Relaxed structures: R-3m KLaTe2(10-14) on F-43m InSb(110)

2 cells of KLaTe2(10-14) on 3 of InSb(110), with [1-210] along [1-10]; the film is strained by +0.6% and −1.6% in the plane and +0.4% along its normal. The learned potential PET-MAD placed the film on the substrate, for up to three pairs of terminations. DFT then relaxed up to 6 Å on each side of the interface, with the rest of the substrate held and the rest of the film rigid, and the same atoms of each slab alone.

The interface (30 In, 12 K, 12 La, 30 Sb and 24 Te atoms), relaxed in r2SCAN+rVV10:
108
Lattice="4.6157 0 0 0 19.5826 0 0 0 56" pbc="T T F"
Sb 0 5.098 7.442
Sb 0 11.625 7.442
Sb 0 18.153 7.442
In 2.305 3.734 8.259
In 2.305 10.262 8.259
In 2.305 16.789 8.259
In 0.006 6.472 9.943
In 0.006 13 9.943
In 0.006 19.527 9.943
Sb 2.314 1.583 10.037
Sb 2.314 8.11 10.037
Sb 2.314 14.638 10.037
In 2.308 3.264 12.312
Sb 0 4.896 12.312
In 2.308 9.791 12.312
Sb 0 11.423 12.312
In 2.308 16.319 12.312
Sb 0 17.951 12.312
In 0 0 14.619
Sb 2.308 1.632 14.619
In 0 6.527 14.619
Sb 2.308 8.159 14.619
In 0 13.055 14.619
Sb 2.308 14.687 14.619
In 2.308 3.264 16.927
Sb 0 4.896 16.927
In 2.308 9.791 16.927
Sb 0 11.423 16.927
In 2.308 16.319 16.927
Sb 0 17.951 16.927
In 0 0 19.235
Sb 2.308 1.632 19.235
In 0 6.527 19.235
Sb 2.308 8.159 19.235
In 0 13.055 19.235
Sb 2.308 14.687 19.235
In 2.308 3.264 21.543
Sb 0 4.896 21.543
In 2.308 9.791 21.543
Sb 0 11.423 21.543
In 2.308 16.319 21.543
Sb 0 17.951 21.543
In 0 0 23.851
Sb 2.308 1.632 23.851
In 0 6.527 23.851
Sb 2.308 8.159 23.851
In 0 13.055 23.851
Sb 2.308 14.687 23.851
In 2.298 3.369 26.016
Sb 4.606 4.933 26.147
Sb 4.609 11.359 26.114
In 2.301 9.743 26.154
In 2.302 16.278 26.217
Sb 4.611 17.971 26.279
In 4.613 0.506 28.228
In 4.603 6.798 28.258
Sb 2.305 2.04 28.444
In 4.608 13.032 28.367
Sb 2.296 8.331 28.558
Sb 2.301 14.713 28.574
Te 4.611 11.329 30.851
Te 4.608 5.624 31.447
K 2.301 18.07 31.388
Te 4.609 1.031 31.518
La 2.3 3.285 31.526
La 2.301 13.491 31.539
K 2.311 8.628 31.752
Te 4.61 15.656 31.829
Te 2.298 3.501 34.752
La 4.606 5.731 34.84
Te 2.299 13.251 34.768
K 4.607 0.794 34.948
K 4.607 10.697 34.884
La 4.607 15.544 34.949
Te 2.298 7.996 35.041
Te 2.299 17.79 35.072
Te 4.608 5.769 38.152
Te 4.608 15.561 38.152
K 2.297 3.121 38.289
La 2.297 8.014 38.289
K 2.297 12.912 38.289
La 2.297 17.805 38.289
Te 4.602 0.471 38.426
Te 4.602 10.262 38.426
Te 2.3 8.044 41.539
Te 2.3 17.835 41.539
La 4.605 0.497 41.676
K 4.604 5.396 41.676
La 4.605 10.288 41.676
K 4.604 15.187 41.676
Te 2.294 2.746 41.814
Te 2.294 12.537 41.814
Te 4.603 0.539 44.925
Te 4.603 10.33 44.925
La 2.297 2.77 45.061
Te 4.599 5.043 45.087
K 2.295 7.693 45.065
La 2.297 12.562 45.061
Te 4.599 14.834 45.087
K 2.295 17.484 45.065
La 4.604 5.196 48.212
La 4.604 14.987 48.212
Te 2.299 2.912 48.292
Te 2.299 12.703 48.292
K 4.607 0.177 48.445
K 4.607 9.969 48.445
Te 2.295 7.292 48.596
Te 2.295 17.083 48.596

The strained slab of R-3m KLaTe2(10-14) alone (12 K, 12 La and 24 Te atoms), relaxed in r2SCAN+rVV10:
48
Lattice="4.6157 0 0 0 19.5826 0 0 0 30.24" pbc="T T F"
Te 4.609 1.236 6.504
Te 4.611 11.027 6.511
K 2.304 8.352 6.654
K 2.302 18.143 6.654
Te 4.603 5.62 6.806
Te 4.606 15.409 6.807
La 2.299 3.338 6.894
La 2.302 13.128 6.896
K 4.605 0.828 10.033
Te 2.295 3.483 10.018
La 4.605 5.757 10.041
K 4.608 10.622 10.04
Te 2.297 13.275 10.02
La 4.606 15.549 10.042
Te 2.292 7.987 10.177
Te 2.294 17.778 10.177
Te 4.606 5.778 13.292
Te 4.606 15.569 13.292
K 2.295 3.129 13.429
La 2.295 8.022 13.429
K 2.295 12.92 13.429
La 2.295 17.813 13.429
Te 4.599 0.479 13.566
Te 4.599 10.271 13.566
Te 2.298 8.052 16.68
Te 2.298 17.844 16.68
La 4.603 0.505 16.817
K 4.602 5.404 16.817
La 4.603 10.297 16.817
K 4.602 15.195 16.817
Te 2.292 2.754 16.954
Te 2.292 12.545 16.954
Te 4.601 0.547 20.065
Te 4.601 10.338 20.065
La 2.295 2.778 20.201
Te 4.597 5.051 20.227
K 2.292 7.701 20.206
La 2.295 12.57 20.201
Te 4.597 14.842 20.227
K 2.292 17.492 20.206
Te 2.297 2.92 23.432
La 4.602 5.204 23.352
Te 2.297 12.711 23.432
La 4.602 14.995 23.352
K 4.605 0.186 23.586
K 4.605 9.977 23.586
Te 2.292 7.3 23.736
Te 2.292 17.091 23.736
